Relaxed crystal structures

Na4Sn3S8 (C2/c), relaxed in r2SCAN+rVV10:
{"group": "C2/c", "cell": {"a": 11.353, "b": 7.183, "c": 17.653, "beta": 94.66}, "sites": [["Na", "8f", 0.1426, 0.1234, 0.1633], ["Na", "8f", 0.2248, 0.1563, 0.3724], ["Sn", "4e", 0, 0.5899, 0.25], ["Sn", "8f", 0.1016, 0.3302, 0.9678], ["S", "8f", 0.0258, 0.1695, 0.8502], ["S", "8f", 0.0174, 0.3492, 0.4251], ["S", "8f", 0.1821, 0.4312, 0.252], ["S", "8f", 0.2043, 0.0246, 0.0168]]}

K2SnSe3 (P21/c), relaxed in r2SCAN+rVV10:
{"group": "P2_1/c", "cell": {"a": 7.582, "b": 17.576, "c": 6.621, "beta": 113.64}, "sites": [["K", "4e", 0.0818, 0.1636, 0.0314], ["K", "4e", 0.2708, 0.5298, 0.1617], ["Sn", "4e", 0.4809, 0.1685, 0.6657], ["Se", "4e", 0.1292, 0.1485, 0.5528], ["Se", "4e", 0.3049, 0.5577, 0.669], ["Se", "4e", 0.422, 0.6986, 0.1613]]}

Na2Sn2S5 (C2/c), relaxed in r2SCAN+rVV10:
{"group": "C2/c", "cell": {"a": 11.251, "b": 6.968, "c": 11.471, "beta": 110.06}, "sites": [["Na", "8f", 0.2112, 0.1345, 0.3109], ["Sn", "8f", 0.0914, 0.3339, 0.9399], ["S", "4e", 0, 0.8631, 0.25], ["S", "8f", 0.0557, 0.3827, 0.1362], ["S", "8f", 0.2093, 0.0181, 0.0457]]}
